Relaxed surfaces of V3Ni9Cu4 (P21/m)

Miller indices refer to the conventional cell with roughly a = 4.4 Å, b = 5.0 Å, c = 16.5 Å, beta = 95.8°. A slab's termination, or an adsorbate's site, needn't be the most stable one. Unless it was free, the lattice is the bulk crystal's, which may come from another functional.

A (001) slab (8 Cu, 18 Ni and 6 V atoms), relaxed in RPBE:
32
Lattice="4.4388 0 0 0 5.0612 0 0 0 29.1314" pbc="T T F"
Cu 4.28 2.539 7.313
Cu 2.067 3.796 7.271
Cu 4.28 5.053 7.313
Cu 2.081 1.265 7.353
Ni 3.534 1.265 9.434
Ni 1.292 2.531 9.413
Ni 1.292 5.061 9.413
V 3.506 3.796 9.48
V 0.505 1.265 11.433
Ni 2.739 2.533 11.478
Ni 0.534 3.796 11.452
Ni 2.739 5.058 11.478
Ni 4.194 0.001 13.526
Ni 1.968 1.265 13.542
Ni 4.194 2.53 13.526
V 1.974 3.796 13.563
V 3.402 1.265 15.569
Ni 1.182 2.531 15.605
Ni 3.408 3.796 15.59
Ni 1.182 5.06 15.605
Ni 2.637 0.003 17.653
Ni 0.404 1.265 17.679
Ni 2.637 2.528 17.653
V 0.433 3.796 17.699
Ni 4.084 0.001 19.718
V 1.87 1.265 19.651
Ni 4.084 2.53 19.718
Ni 1.842 3.796 19.697
Cu 1.097 0.009 21.818
Cu 1.097 2.522 21.818
Cu 3.295 3.796 21.778
Cu 3.309 1.265 21.86

A (001) slab with H added as an adsorbate (16 Cu, 1 H, 36 Ni and 12 V atoms), relaxed in RPBE with the first 32 atoms held:
65
Lattice="4.4388 5.0612 0 -4.4388 5.0612 0 0 0 29.1314" pbc="T T F"
Cu -2.372 3.796 6.021
Cu 2.067 3.796 6.021
Cu -0.159 2.539 6.063
Cu -0.159 5.053 6.063
Cu 4.28 5.053 6.063
Cu -2.358 6.326 6.103
Cu 2.081 6.326 6.103
Cu -0.159 7.6 6.063
Ni -0.905 1.265 8.184
Ni 1.292 2.531 8.163
V -0.933 3.796 8.23
Ni -3.147 5.061 8.163
Ni 1.292 5.061 8.163
Ni -0.905 6.326 8.184
Ni 1.292 7.592 8.163
V -0.933 8.857 8.23
V 0.505 1.265 10.183
Ni -1.7 2.533 10.228
Ni 0.534 3.796 10.202
Ni -1.7 5.058 10.228
Ni 2.739 5.058 10.228
V 0.505 6.326 10.183
Ni -1.7 7.595 10.228
Ni 0.534 8.857 10.202
Ni -0.245 2.53 12.276
V -2.464 3.796 12.313
V 1.974 3.796 12.313
Ni -0.245 5.062 12.276
Ni 4.194 5.062 12.276
Ni -2.47 6.326 12.292
Ni 1.968 6.326 12.292
Ni -0.245 7.591 12.276
V -1.035 1.266 14.322
Ni -1.031 3.796 14.336
V -1.035 6.326 14.322
Ni -1.03 8.857 14.341
Ni 1.186 2.531 14.355
Ni -3.256 5.061 14.354
Ni 1.186 5.061 14.355
Ni 1.183 7.591 14.354
Ni 0.405 1.263 16.429
Ni -1.802 2.53 16.395
Ni -1.802 5.062 16.395
Ni 2.639 5.065 16.406
Ni 0.405 6.329 16.429
Ni -1.799 7.588 16.406
V 0.43 3.796 16.455
V 0.443 8.857 16.459
Ni -0.347 2.528 18.449
Ni 1.844 3.796 18.44
Ni -0.347 5.064 18.449
V -2.57 6.334 18.425
V 1.869 6.319 18.425
Ni -2.566 3.796 18.477
Ni 4.094 5.062 18.467
Ni -0.345 7.59 18.467
Cu 3.323 3.796 20.511
Cu 1.089 2.543 20.618
Cu -1.104 3.796 20.599
Cu 1.089 5.049 20.618
Cu -3.326 5.073 20.566
Cu -1.134 6.34 20.601
Cu 3.305 6.313 20.601
Cu 1.113 7.58 20.566
H 0.318 3.796 21.629

A (001) slab with H added as an adsorbate (16 Cu, 1 H, 36 Ni and 12 V atoms), relaxed in RPBE with the first 32 atoms held:
65
Lattice="4.4388 5.0612 0 -4.4388 5.0612 0 0 0 29.1314" pbc="T T F"
Cu -2.372 3.796 6.021
Cu 2.067 3.796 6.021
Cu -0.159 2.539 6.063
Cu -0.159 5.053 6.063
Cu 4.28 5.053 6.063
Cu -2.358 6.326 6.103
Cu 2.081 6.326 6.103
Cu -0.159 7.6 6.063
Ni -0.905 1.265 8.184
Ni 1.292 2.531 8.163
V -0.933 3.796 8.23
Ni -3.147 5.061 8.163
Ni 1.292 5.061 8.163
Ni -0.905 6.326 8.184
Ni 1.292 7.592 8.163
V -0.933 8.857 8.23
V 0.505 1.265 10.183
Ni -1.7 2.533 10.228
Ni 0.534 3.796 10.202
Ni -1.7 5.058 10.228
Ni 2.739 5.058 10.228
V 0.505 6.326 10.183
Ni -1.7 7.595 10.228
Ni 0.534 8.857 10.202
Ni -0.245 2.53 12.276
V -2.464 3.796 12.313
V 1.974 3.796 12.313
Ni -0.245 5.062 12.276
Ni 4.194 5.062 12.276
Ni -2.47 6.326 12.292
Ni 1.968 6.326 12.292
Ni -0.245 7.591 12.276
V -1.035 1.265 14.318
Ni -1.027 3.796 14.338
V -1.035 6.327 14.318
Ni -1.029 8.857 14.337
Ni 1.186 2.531 14.356
Ni -3.255 5.061 14.356
Ni 1.186 5.061 14.356
Ni 1.184 7.592 14.356
Ni 0.414 1.272 16.434
Ni -1.794 2.526 16.398
Ni -1.794 5.066 16.398
Ni 2.65 5.059 16.402
Ni 0.414 6.32 16.434
Ni -1.789 7.594 16.402
V 0.439 3.796 16.454
V 0.44 8.857 16.452
Ni -2.589 3.796 18.417
Ni 1.851 3.796 18.441
V -2.568 6.328 18.403
V 1.871 6.325 18.403
Ni -0.361 2.531 18.477
Ni -0.361 5.061 18.477
Ni 4.111 5.063 18.48
Ni -0.328 7.59 18.48
Cu 3.289 3.796 20.526
Cu 1.098 2.518 20.561
Cu -1.153 3.796 20.567
Cu -3.329 5.051 20.616
Cu 1.098 5.073 20.561
Cu -1.116 6.344 20.606
Cu 3.323 6.309 20.606
Cu 1.11 7.602 20.616
H -2.593 3.796 21.613

A (001) slab with H added as an adsorbate (16 Cu, 1 H, 36 Ni and 12 V atoms), relaxed in RPBE with the first 32 atoms held:
65
Lattice="4.4388 5.0612 0 -4.4388 5.0612 0 0 0 29.1314" pbc="T T F"
Cu -2.372 3.796 6.021
Cu 2.067 3.796 6.021
Cu -0.159 2.539 6.063
Cu -0.159 5.053 6.063
Cu 4.28 5.053 6.063
Cu -2.358 6.326 6.103
Cu 2.081 6.326 6.103
Cu -0.159 7.6 6.063
Ni -0.905 1.265 8.184
Ni 1.292 2.531 8.163
V -0.933 3.796 8.23
Ni -3.147 5.061 8.163
Ni 1.292 5.061 8.163
Ni -0.905 6.326 8.184
Ni 1.292 7.592 8.163
V -0.933 8.857 8.23
V 0.505 1.265 10.183
Ni -1.7 2.533 10.228
Ni 0.534 3.796 10.202
Ni -1.7 5.058 10.228
Ni 2.739 5.058 10.228
V 0.505 6.326 10.183
Ni -1.7 7.595 10.228
Ni 0.534 8.857 10.202
Ni -0.245 2.53 12.276
V -2.464 3.796 12.313
V 1.974 3.796 12.313
Ni -0.245 5.062 12.276
Ni 4.194 5.062 12.276
Ni -2.47 6.326 12.292
Ni 1.968 6.326 12.292
Ni -0.245 7.591 12.276
V -1.04 1.265 14.315
Ni -1.028 3.793 14.343
V -1.036 6.326 14.314
Ni -1.028 8.86 14.343
Ni 1.185 2.532 14.354
Ni -3.254 5.06 14.354
Ni 1.181 5.061 14.358
Ni 1.181 7.591 14.358
Ni 0.393 1.265 16.422
Ni -1.807 2.528 16.411
Ni -1.8 5.06 16.403
Ni 2.632 5.064 16.411
Ni 0.404 6.326 16.434
Ni -1.8 7.593 16.403
V 0.435 3.795 16.457
V 0.435 8.858 16.457
V -2.566 6.326 18.345
V 1.868 6.326 18.406
Ni -0.345 2.524 18.478
Ni -2.597 3.8 18.465
Ni 1.842 3.791 18.465
Ni -0.364 5.068 18.483
Ni 4.094 5.068 18.478
Ni -0.364 7.585 18.483
Cu -1.135 3.774 20.525
Cu 3.304 3.817 20.525
Cu 1.1 2.524 20.584
Cu -3.339 5.068 20.584
Cu 1.083 5.068 20.579
Cu -1.134 6.326 20.645
Cu 3.282 6.326 20.6
Cu 1.083 7.585 20.579
H -2.655 6.326 21.568

A (001) slab with S added as an adsorbate (16 Cu, 36 Ni, 1 S and 12 V atoms), relaxed in RPBE with the first 32 atoms held:
65
Lattice="4.4388 5.0612 0 -4.4388 5.0612 0 0 0 29.1314" pbc="T T F"
Cu -2.372 3.796 6.021
Cu 2.067 3.796 6.021
Cu -0.159 2.539 6.063
Cu -0.159 5.053 6.063
Cu 4.28 5.053 6.063
Cu -2.358 6.326 6.103
Cu 2.081 6.326 6.103
Cu -0.159 7.6 6.063
Ni -0.905 1.265 8.184
Ni 1.292 2.531 8.163
V -0.933 3.796 8.23
Ni -3.147 5.061 8.163
Ni 1.292 5.061 8.163
Ni -0.905 6.326 8.184
Ni 1.292 7.592 8.163
V -0.933 8.857 8.23
V 0.505 1.265 10.183
Ni -1.7 2.533 10.228
Ni 0.534 3.796 10.202
Ni -1.7 5.058 10.228
Ni 2.739 5.058 10.228
V 0.505 6.326 10.183
Ni -1.7 7.595 10.228
Ni 0.534 8.857 10.202
Ni -0.245 2.53 12.276
V -2.464 3.796 12.313
V 1.974 3.796 12.313
Ni -0.245 5.062 12.276
Ni 4.194 5.062 12.276
Ni -2.47 6.326 12.292
Ni 1.968 6.326 12.292
Ni -0.245 7.591 12.276
V -1.037 1.265 14.314
Ni -1.028 3.792 14.341
V -1.033 6.326 14.316
Ni -1.028 8.861 14.341
Ni 1.186 2.531 14.355
Ni -3.253 5.06 14.355
Ni 1.182 5.061 14.356
Ni 1.182 7.592 14.356
Ni 0.39 1.265 16.43
Ni -1.807 2.528 16.406
Ni -1.793 5.06 16.4
Ni 2.631 5.064 16.406
Ni 0.413 6.326 16.432
Ni -1.793 7.593 16.4
V 0.434 3.794 16.456
V 0.434 8.859 16.456
V -2.555 6.326 18.347
Ni -2.593 3.807 18.45
Ni 1.846 3.785 18.45
V 1.883 6.326 18.416
Ni -0.342 2.534 18.472
Ni -0.352 5.078 18.484
Ni 4.097 5.058 18.472
Ni -0.352 7.575 18.484
Cu -1.138 3.784 20.511
Cu 3.301 3.807 20.511
Cu 1.08 2.567 20.591
Cu -3.359 5.024 20.591
Cu 1.107 5.081 20.562
Cu 3.305 6.326 20.607
Cu 1.107 7.572 20.562
Cu -1.101 6.326 20.702
S -2.718 6.326 22.293

A (001) slab with S added as an adsorbate (16 Cu, 36 Ni, 1 S and 12 V atoms), relaxed in RPBE with the first 32 atoms held:
65
Lattice="4.4388 5.0612 0 -4.4388 5.0612 0 0 0 29.1314" pbc="T T F"
Cu -2.372 3.796 6.021
Cu 2.067 3.796 6.021
Cu -0.159 2.539 6.063
Cu -0.159 5.053 6.063
Cu 4.28 5.053 6.063
Cu -2.358 6.326 6.103
Cu 2.081 6.326 6.103
Cu -0.159 7.6 6.063
Ni -0.905 1.265 8.184
Ni 1.292 2.531 8.163
V -0.933 3.796 8.23
Ni -3.147 5.061 8.163
Ni 1.292 5.061 8.163
Ni -0.905 6.326 8.184
Ni 1.292 7.592 8.163
V -0.933 8.857 8.23
V 0.505 1.265 10.183
Ni -1.7 2.533 10.228
Ni 0.534 3.796 10.202
Ni -1.7 5.058 10.228
Ni 2.739 5.058 10.228
V 0.505 6.326 10.183
Ni -1.7 7.595 10.228
Ni 0.534 8.857 10.202
Ni -0.245 2.53 12.276
V -2.464 3.796 12.313
V 1.974 3.796 12.313
Ni -0.245 5.062 12.276
Ni 4.194 5.062 12.276
Ni -2.47 6.326 12.292
Ni 1.968 6.326 12.292
Ni -0.245 7.591 12.276
V -1.036 1.265 14.321
Ni -1.03 3.796 14.335
V -1.036 6.326 14.321
Ni -1.029 8.857 14.341
Ni 1.187 2.531 14.353
Ni -3.254 5.059 14.355
Ni 1.187 5.061 14.353
Ni 1.185 7.594 14.355
Ni 0.409 1.269 16.421
Ni -1.802 2.53 16.399
Ni -1.802 5.061 16.399
Ni 2.645 5.063 16.409
Ni 0.409 6.323 16.421
Ni -1.794 7.59 16.409
V 0.436 3.796 16.452
V 0.431 8.857 16.475
Ni 1.836 3.796 18.432
V -2.591 6.319 18.402
V 1.847 6.334 18.402
Ni -0.373 2.537 18.458
Ni -2.603 3.796 18.462
Ni -0.373 5.055 18.458
Ni 4.101 5.081 18.493
Ni -0.337 7.572 18.493
Cu 1.088 2.525 20.536
Cu 3.26 3.796 20.518
Cu 1.088 5.067 20.536
Cu -1.096 3.796 20.567
Cu -1.156 6.326 20.605
Cu 3.283 6.327 20.605
Cu -3.4 5.07 20.663
Cu 1.039 7.583 20.663
S -2.493 3.796 22.306
